Relaxed structures from a DFT study of Cu(hfac) adsorbed on Al-terminated θ-CuAl2(001)

They can include metastable forms and reference structures, such as a clean host or a free molecule. Learned potentials proposed many of the starting structures, and made any amorphous part.

A slab (Al80C5Cu31F6HO2), relaxed in rev-vdW-DF2 with the first 60 atoms held:
125
Lattice="13.5152 0 0 0 13.5152 0 0 0 25" pbc="T T F"
Al 2.275 0.068 6
Al 5.474 0.428 6
Al 13.447 2.275 6
Al 3.131 2.635 6
Al 7.681 2.771 6
Al 10.88 3.131 6
Al 5.338 4.978 6
Al 8.537 5.338 6
Al 13.087 5.474 6
Al 2.771 5.834 6
Al 10.744 7.681 6
Al 0.428 8.041 6
Al 4.978 8.177 6
Al 8.177 8.537 6
Al 2.635 10.384 6
Al 5.834 10.744 6
Al 10.384 10.88 6
Al 0.068 11.24 6
Al 8.041 13.087 6
Al 11.24 13.447 6
Cu 0 0 7.218
Cu 9.461 1.352 7.218
Cu 5.406 2.703 7.218
Cu 1.352 4.055 7.218
Cu 10.812 5.406 7.218
Cu 6.758 6.758 7.218
Cu 2.703 8.109 7.218
Cu 12.164 9.461 7.218
Cu 8.109 10.812 7.218
Cu 4.055 12.164 7.218
Al 3.987 0.924 8.435
Al 7.186 1.284 8.435
Al 11.736 1.419 8.435
Al 1.419 1.779 8.435
Al 9.393 3.627 8.435
Al 12.591 3.987 8.435
Al 3.627 4.122 8.435
Al 6.826 4.482 8.435
Al 1.284 6.33 8.435
Al 4.482 6.69 8.435
Al 9.033 6.826 8.435
Al 12.232 7.186 8.435
Al 6.69 9.033 8.435
Al 9.889 9.393 8.435
Al 0.924 9.529 8.435
Al 4.122 9.889 8.435
Al 12.096 11.736 8.435
Al 1.779 12.096 8.435
Al 6.33 12.232 8.435
Al 9.529 12.591 8.435
Cu 0 0 9.653
Cu 9.461 1.352 9.653
Cu 5.406 2.703 9.653
Cu 1.352 4.055 9.653
Cu 10.812 5.406 9.653
Cu 6.758 6.758 9.653
Cu 2.703 8.109 9.653
Cu 12.164 9.461 9.653
Cu 8.109 10.812 9.653
Cu 4.055 12.164 9.653
Al 2.287 0.12 10.774
Al 5.471 0.435 10.827
Al 7.674 2.775 10.829
Al 10.895 3.124 10.777
Al 5.278 4.979 10.761
Al 8.514 5.319 10.839
Al 2.733 5.836 10.846
Al 10.695 7.707 10.771
Al 0.425 7.975 10.836
Al 8.165 8.535 10.827
Al 2.626 10.39 10.81
Al 5.826 10.711 10.809
Al 10.407 10.909 10.805
Al 0.093 11.25 10.814
Al 8.022 13.099 10.82
Al 13.455 2.313 10.864
Al 3.106 2.667 10.889
Al 13.091 5.423 10.926
Al 4.964 8.155 10.862
Al 11.249 13.463 10.86
Cu 1.336 4.096 12.04
Cu 10.819 5.408 12.03
Cu 9.46 1.343 12.136
Cu 5.348 2.709 12.147
Cu 6.748 6.743 12.145
Cu 12.212 9.422 12.142
Cu 8.117 10.807 12.122
Cu 4.06 12.164 12.113
Cu 13.49 0.072 12.154
Cu 2.703 8.091 12.156
Al 11.736 1.737 13.038
Al 4.464 6.388 13.032
Al 3.865 0.919 13.055
Al 7.157 1.265 13.108
Al 6.787 4.459 13.103
Al 12.236 7.144 13.064
Al 6.643 9.045 13.106
Al 9.902 9.354 13.075
Al 1.009 9.691 13.052
Al 4.163 9.89 13.091
Al 12.097 11.732 13.106
Al 1.793 12.208 13.134
Al 6.355 12.285 13.074
Al 9.611 12.551 13.076
Al 9.288 3.562 13.165
Al 9.016 6.87 13.162
Al 1.402 1.794 13.275
Al 1.693 6.249 13.446
Al 3.454 3.895 13.468
Al 13.078 3.866 13.886
Cu 10.633 5.23 14.329
O 0.028 6.732 14.291
O 0.976 2.859 14.768
C 2.095 3.745 15.117
C 0.105 5.455 15.097
C 1.605 5.194 15.22
H 2.078 5.727 16.061
F 11.541 6.05 16.189
F 3.123 1.928 16.273
C 2.701 3.22 16.399
C 12.916 5.726 16.395
F 3.795 3.966 16.736
F 13.394 6.771 17.101
F 12.909 4.645 17.189
F 1.867 3.244 17.47

A slab (Al80C5Cu31F6HO2), relaxed in rev-vdW-DF2 with the first 60 atoms held:
125
Lattice="13.5152 0 0 0 13.5152 0 0 0 25" pbc="T T F"
Al 2.275 0.068 6
Al 5.474 0.428 6
Al 13.447 2.275 6
Al 3.131 2.635 6
Al 7.681 2.771 6
Al 10.88 3.131 6
Al 5.338 4.978 6
Al 8.537 5.338 6
Al 13.087 5.474 6
Al 2.771 5.834 6
Al 10.744 7.681 6
Al 0.428 8.041 6
Al 4.978 8.177 6
Al 8.177 8.537 6
Al 2.635 10.384 6
Al 5.834 10.744 6
Al 10.384 10.88 6
Al 0.068 11.24 6
Al 8.041 13.087 6
Al 11.24 13.447 6
Cu 0 0 7.218
Cu 9.461 1.352 7.218
Cu 5.406 2.703 7.218
Cu 1.352 4.055 7.218
Cu 10.812 5.406 7.218
Cu 6.758 6.758 7.218
Cu 2.703 8.109 7.218
Cu 12.164 9.461 7.218
Cu 8.109 10.812 7.218
Cu 4.055 12.164 7.218
Al 3.987 0.924 8.435
Al 7.186 1.284 8.435
Al 11.736 1.419 8.435
Al 1.419 1.779 8.435
Al 9.393 3.627 8.435
Al 12.591 3.987 8.435
Al 3.627 4.122 8.435
Al 6.826 4.482 8.435
Al 1.284 6.33 8.435
Al 4.482 6.69 8.435
Al 9.033 6.826 8.435
Al 12.232 7.186 8.435
Al 6.69 9.033 8.435
Al 9.889 9.393 8.435
Al 0.924 9.529 8.435
Al 4.122 9.889 8.435
Al 12.096 11.736 8.435
Al 1.779 12.096 8.435
Al 6.33 12.232 8.435
Al 9.529 12.591 8.435
Cu 0 0 9.653
Cu 9.461 1.352 9.653
Cu 5.406 2.703 9.653
Cu 1.352 4.055 9.653
Cu 10.812 5.406 9.653
Cu 6.758 6.758 9.653
Cu 2.703 8.109 9.653
Cu 12.164 9.461 9.653
Cu 8.109 10.812 9.653
Cu 4.055 12.164 9.653
Al 8.002 13.106 10.727
Al 2.278 0.097 10.818
Al 5.492 0.44 10.796
Al 3.125 2.629 10.824
Al 7.704 2.798 10.806
Al 10.919 3.12 10.816
Al 5.336 4.988 10.818
Al 8.542 5.347 10.841
Al 13.091 5.504 10.8
Al 2.792 5.828 10.826
Al 10.733 7.711 10.807
Al 0.4 8.039 10.816
Al 4.983 8.178 10.813
Al 8.207 8.532 10.807
Al 2.611 10.399 10.782
Al 5.827 10.698 10.801
Al 11.213 13.388 10.849
Al 13.469 2.271 10.858
Al 10.371 10.856 10.92
Al 0.052 11.234 10.85
Cu 9.527 1.356 12.14
Cu 5.422 2.701 12.12
Cu 1.37 4.076 12.131
Cu 10.809 5.424 12.119
Cu 6.782 6.755 12.126
Cu 2.704 8.086 12.116
Cu 8.104 10.775 12.102
Cu 4.088 12.165 12.105
Cu 13.487 13.469 12.059
Cu 12.136 9.527 12.18
Al 0.99 9.586 13.04
Al 6.366 12.306 13.009
Al 3.948 0.937 13.062
Al 7.214 1.267 13.075
Al 9.369 3.65 13.092
Al 12.605 4.029 13.109
Al 3.671 4.183 13.088
Al 6.884 4.464 13.093
Al 1.157 6.379 13.063
Al 4.499 6.667 13.101
Al 9.098 7.006 13.06
Al 12.185 7.236 13.136
Al 6.634 9.032 13.086
Al 4.135 9.873 13.094
Al 1.863 12.08 13.115
Al 9.352 12.638 13.056
Al 11.816 1.513 13.174
Al 1.468 1.875 13.243
Al 12.201 11.748 13.347
Al 9.893 9.486 13.434
O 10.541 12.029 14.339
Cu 0.224 0.209 14.433
O 13.066 11.747 14.98
C 10.238 10.78 15.083
F 8.029 11.699 15.418
C 12.613 10.888 15.927
C 11.372 10.373 15.955
C 9.076 11.065 16.031
F 1.165 9.759 16.27
F 8.598 9.908 16.552
H 11.139 9.627 16.716
C 0.17 10.467 16.898
F 9.412 11.866 17.076
F 0.771 11.547 17.459
F 13.215 9.686 17.893

A slab (Al80C5Cu31F6HO2), relaxed in rev-vdW-DF2 with the first 60 atoms held:
125
Lattice="13.5152 0 0 0 13.5152 0 0 0 25" pbc="T T F"
Al 2.275 0.068 6
Al 5.474 0.428 6
Al 13.447 2.275 6
Al 3.131 2.635 6
Al 7.681 2.771 6
Al 10.88 3.131 6
Al 5.338 4.978 6
Al 8.537 5.338 6
Al 13.087 5.474 6
Al 2.771 5.834 6
Al 10.744 7.681 6
Al 0.428 8.041 6
Al 4.978 8.177 6
Al 8.177 8.537 6
Al 2.635 10.384 6
Al 5.834 10.744 6
Al 10.384 10.88 6
Al 0.068 11.24 6
Al 8.041 13.087 6
Al 11.24 13.447 6
Cu 0 0 7.218
Cu 9.461 1.352 7.218
Cu 5.406 2.703 7.218
Cu 1.352 4.055 7.218
Cu 10.812 5.406 7.218
Cu 6.758 6.758 7.218
Cu 2.703 8.109 7.218
Cu 12.164 9.461 7.218
Cu 8.109 10.812 7.218
Cu 4.055 12.164 7.218
Al 3.987 0.924 8.435
Al 7.186 1.284 8.435
Al 11.736 1.419 8.435
Al 1.419 1.779 8.435
Al 9.393 3.627 8.435
Al 12.591 3.987 8.435
Al 3.627 4.122 8.435
Al 6.826 4.482 8.435
Al 1.284 6.33 8.435
Al 4.482 6.69 8.435
Al 9.033 6.826 8.435
Al 12.232 7.186 8.435
Al 6.69 9.033 8.435
Al 9.889 9.393 8.435
Al 0.924 9.529 8.435
Al 4.122 9.889 8.435
Al 12.096 11.736 8.435
Al 1.779 12.096 8.435
Al 6.33 12.232 8.435
Al 9.529 12.591 8.435
Cu 0 0 9.653
Cu 9.461 1.352 9.653
Cu 5.406 2.703 9.653
Cu 1.352 4.055 9.653
Cu 10.812 5.406 9.653
Cu 6.758 6.758 9.653
Cu 2.703 8.109 9.653
Cu 12.164 9.461 9.653
Cu 8.109 10.812 9.653
Cu 4.055 12.164 9.653
Al 0.419 8.012 10.627
Al 10.704 7.689 10.749
Al 2.264 0.068 10.778
Al 5.478 0.419 10.832
Al 3.102 2.578 10.759
Al 7.692 2.749 10.815
Al 10.918 3.133 10.762
Al 5.308 4.957 10.823
Al 8.525 5.266 10.774
Al 2.76 5.814 10.795
Al 4.949 8.188 10.813
Al 8.164 8.534 10.807
Al 2.605 10.394 10.802
Al 5.809 10.717 10.811
Al 10.402 10.909 10.794
Al 0.07 11.254 10.834
Al 8.02 13.092 10.808
Al 11.241 13.453 10.846
Al 13.448 2.301 10.868
Al 13.11 5.488 10.986
Cu 13.47 0.065 12.144
Cu 9.468 1.324 12.111
Cu 5.442 2.655 12.125
Cu 1.36 3.995 12.11
Cu 10.814 5.391 12.127
Cu 6.718 6.716 12.114
Cu 8.063 10.806 12.115
Cu 4.05 12.17 12.111
Cu 2.627 8.046 12.189
Cu 12.175 9.409 12.202
Cu 0.215 7.533 12.936
Al 3.796 0.97 13.015
Al 11.735 1.696 13.029
Al 8.907 6.823 13.032
Al 7.213 1.218 13.111
Al 9.493 3.564 13.147
Al 3.679 3.945 13.103
Al 6.983 4.393 13.064
Al 4.511 6.593 13.066
Al 6.578 9.036 13.076
Al 9.803 9.435 13.07
Al 1.039 9.846 13.081
Al 4.103 9.887 13.089
Al 12.045 11.754 13.1
Al 6.321 12.279 13.083
Al 9.554 12.551 13.082
Al 1.819 12.333 13.202
Al 1.276 1.809 13.368
Al 12.682 4.179 13.453
Al 2.005 5.925 13.503
Al 11.413 7.336 13.462
O 0.725 6.289 14.71
O 0.727 2.18 15.041
C 13.438 5.153 15.18
F 11.592 6.811 15.411
C 1.147 3.037 15.959
C 0.813 4.34 16.081
C 12.39 5.747 16.093
F 3.271 2.034 16.337
F 11.467 4.868 16.485
H 1.26 4.889 16.914
C 2.108 2.403 16.959
F 12.834 6.411 17.165
F 1.58 1.278 17.494
F 2.45 3.222 17.977

A slab (Al80C5Cu31F6HO2), relaxed in rev-vdW-DF2 with the first 60 atoms held:
125
Lattice="13.5152 0 0 0 13.5152 0 0 0 25" pbc="T T F"
Al 2.275 0.068 6
Al 5.474 0.428 6
Al 13.447 2.275 6
Al 3.131 2.635 6
Al 7.681 2.771 6
Al 10.88 3.131 6
Al 5.338 4.978 6
Al 8.537 5.338 6
Al 13.087 5.474 6
Al 2.771 5.834 6
Al 10.744 7.681 6
Al 0.428 8.041 6
Al 4.978 8.177 6
Al 8.177 8.537 6
Al 2.635 10.384 6
Al 5.834 10.744 6
Al 10.384 10.88 6
Al 0.068 11.24 6
Al 8.041 13.087 6
Al 11.24 13.447 6
Cu 0 0 7.218
Cu 9.461 1.352 7.218
Cu 5.406 2.703 7.218
Cu 1.352 4.055 7.218
Cu 10.812 5.406 7.218
Cu 6.758 6.758 7.218
Cu 2.703 8.109 7.218
Cu 12.164 9.461 7.218
Cu 8.109 10.812 7.218
Cu 4.055 12.164 7.218
Al 3.987 0.924 8.435
Al 7.186 1.284 8.435
Al 11.736 1.419 8.435
Al 1.419 1.779 8.435
Al 9.393 3.627 8.435
Al 12.591 3.987 8.435
Al 3.627 4.122 8.435
Al 6.826 4.482 8.435
Al 1.284 6.33 8.435
Al 4.482 6.69 8.435
Al 9.033 6.826 8.435
Al 12.232 7.186 8.435
Al 6.69 9.033 8.435
Al 9.889 9.393 8.435
Al 0.924 9.529 8.435
Al 4.122 9.889 8.435
Al 12.096 11.736 8.435
Al 1.779 12.096 8.435
Al 6.33 12.232 8.435
Al 9.529 12.591 8.435
Cu 0 0 9.653
Cu 9.461 1.352 9.653
Cu 5.406 2.703 9.653
Cu 1.352 4.055 9.653
Cu 10.812 5.406 9.653
Cu 6.758 6.758 9.653
Cu 2.703 8.109 9.653
Cu 12.164 9.461 9.653
Cu 8.109 10.812 9.653
Cu 4.055 12.164 9.653
Al 5.516 0.411 10.737
Al 13.436 2.28 10.798
Al 7.691 2.788 10.815
Al 10.897 3.127 10.823
Al 5.309 4.978 10.796
Al 8.518 5.318 10.813
Al 13.091 5.5 10.817
Al 2.783 5.824 10.823
Al 10.709 7.694 10.792
Al 0.427 8.048 10.823
Al 4.976 8.166 10.836
Al 8.171 8.535 10.822
Al 2.603 10.403 10.813
Al 5.827 10.7 10.789
Al 10.4 10.911 10.812
Al 0.092 11.244 10.793
Al 8.048 13.086 10.827
Al 11.257 13.435 10.827
Al 2.292 0.091 10.924
Al 3.135 2.609 10.932
Cu 1.379 4.045 12.044
Cu 9.482 1.345 12.143
Cu 5.41 2.707 12.134
Cu 10.8 5.407 12.122
Cu 6.732 6.756 12.126
Cu 2.713 8.118 12.123
Cu 12.158 9.471 12.101
Cu 8.122 10.817 12.132
Cu 4.036 12.149 12.1
Cu 0.044 13.506 12.148
Al 7.204 1.222 13.064
Al 11.78 1.478 13.077
Al 9.313 3.649 13.088
Al 12.551 4.005 13.145
Al 6.823 4.494 13.112
Al 1.212 6.468 13.119
Al 4.415 6.503 13.057
Al 9.021 6.868 13.08
Al 12.2 7.206 13.081
Al 6.646 9.05 13.096
Al 9.884 9.344 13.075
Al 0.943 9.653 13.052
Al 4.176 9.874 13.069
Al 12.16 11.716 13.137
Al 6.335 12.229 13.055
Al 9.663 12.551 13.084
Al 4.356 0.789 13.197
Al 1.321 1.804 13.177
Al 1.803 12.12 13.328
Al 3.643 4.006 13.378
Cu 1.125 4.439 14.391
O 2.92 3.358 14.937
C 2.375 2.03 15.008
O 2.364 12.472 15.053
C 3.53 1.051 15.238
C 3.309 13.21 15.527
H 4.345 1.51 15.813
F 4.547 11.228 16.053
C 1.494 2.01 16.264
F 0.602 3.07 16.269
F 0.749 0.887 16.351
C 4.245 12.475 16.494
F 5.411 13.13 16.696
F 2.193 2.123 17.419
F 3.634 12.339 17.695

A slab (Al80C5Cu31F6HO2), relaxed in rev-vdW-DF2 with the first 60 atoms held:
125
Lattice="13.5152 0 0 0 13.5152 0 0 0 25" pbc="T T F"
Al 2.275 0.068 6
Al 5.474 0.428 6
Al 13.447 2.275 6
Al 3.131 2.635 6
Al 7.681 2.771 6
Al 10.88 3.131 6
Al 5.338 4.978 6
Al 8.537 5.338 6
Al 13.087 5.474 6
Al 2.771 5.834 6
Al 10.744 7.681 6
Al 0.428 8.041 6
Al 4.978 8.177 6
Al 8.177 8.537 6
Al 2.635 10.384 6
Al 5.834 10.744 6
Al 10.384 10.88 6
Al 0.068 11.24 6
Al 8.041 13.087 6
Al 11.24 13.447 6
Cu 0 0 7.218
Cu 9.461 1.352 7.218
Cu 5.406 2.703 7.218
Cu 1.352 4.055 7.218
Cu 10.812 5.406 7.218
Cu 6.758 6.758 7.218
Cu 2.703 8.109 7.218
Cu 12.164 9.461 7.218
Cu 8.109 10.812 7.218
Cu 4.055 12.164 7.218
Al 3.987 0.924 8.435
Al 7.186 1.284 8.435
Al 11.736 1.419 8.435
Al 1.419 1.779 8.435
Al 9.393 3.627 8.435
Al 12.591 3.987 8.435
Al 3.627 4.122 8.435
Al 6.826 4.482 8.435
Al 1.284 6.33 8.435
Al 4.482 6.69 8.435
Al 9.033 6.826 8.435
Al 12.232 7.186 8.435
Al 6.69 9.033 8.435
Al 9.889 9.393 8.435
Al 0.924 9.529 8.435
Al 4.122 9.889 8.435
Al 12.096 11.736 8.435
Al 1.779 12.096 8.435
Al 6.33 12.232 8.435
Al 9.529 12.591 8.435
Cu 0 0 9.653
Cu 9.461 1.352 9.653
Cu 5.406 2.703 9.653
Cu 1.352 4.055 9.653
Cu 10.812 5.406 9.653
Cu 6.758 6.758 9.653
Cu 2.703 8.109 9.653
Cu 12.164 9.461 9.653
Cu 8.109 10.812 9.653
Cu 4.055 12.164 9.653
Al 10.705 7.694 10.736
Al 2.272 0.094 10.777
Al 5.513 0.392 10.814
Al 3.108 2.611 10.76
Al 7.717 2.762 10.808
Al 10.937 3.125 10.77
Al 8.52 5.297 10.802
Al 2.803 5.815 10.761
Al 0.389 8.015 10.802
Al 8.167 8.523 10.817
Al 2.615 10.413 10.798
Al 5.819 10.701 10.801
Al 10.408 10.921 10.808
Al 0.082 11.266 10.815
Al 8.052 13.072 10.812
Al 11.27 13.469 10.847
Al 13.487 2.327 10.898
Al 5.322 4.944 10.851
Al 13.062 5.459 10.895
Al 4.961 8.151 10.874
Cu 9.498 1.324 12.111
Cu 5.512 2.597 12.083
Cu 1.368 4.143 12.116
Cu 10.796 5.398 12.092
Cu 2.686 8.152 12.127
Cu 12.182 9.476 12.135
Cu 8.11 10.786 12.121
Cu 4.065 12.179 12.115
Cu 0.04 0.112 12.188
Cu 6.682 6.701 12.179
Al 3.782 0.94 13
Al 1.09 6.532 13.002
Al 8.989 6.855 13.046
Al 0.969 9.708 13.048
Al 7.252 1.172 13.094
Al 11.754 1.632 13.052
Al 9.469 3.581 13.118
Al 6.959 4.382 13.083
Al 4.312 6.445 13.097
Al 6.614 9.031 13.097
Al 9.868 9.359 13.065
Al 4.145 9.913 13.097
Al 12.098 11.796 13.102
Al 1.805 12.184 13.139
Al 6.348 12.231 13.095
Al 9.588 12.547 13.093
Al 3.739 3.67 13.185
Al 11.813 7.307 13.211
Al 1.319 1.991 13.424
Al 12.588 4.115 13.396
O 13.205 6.716 14.305
Cu 2.563 5.234 14.388
C 13.106 5.378 14.985
O 0.836 2.706 15.052
C 0.917 5.051 15.627
F 10.886 6.039 15.639
C 1.382 3.722 15.705
C 12.086 5.553 16.099
H 1.244 5.718 16.437
F 3.195 2.353 16.457
F 11.835 4.366 16.697
C 2.309 3.304 16.842
F 12.476 6.423 17.072
F 3.012 4.344 17.355
F 1.578 2.772 17.857
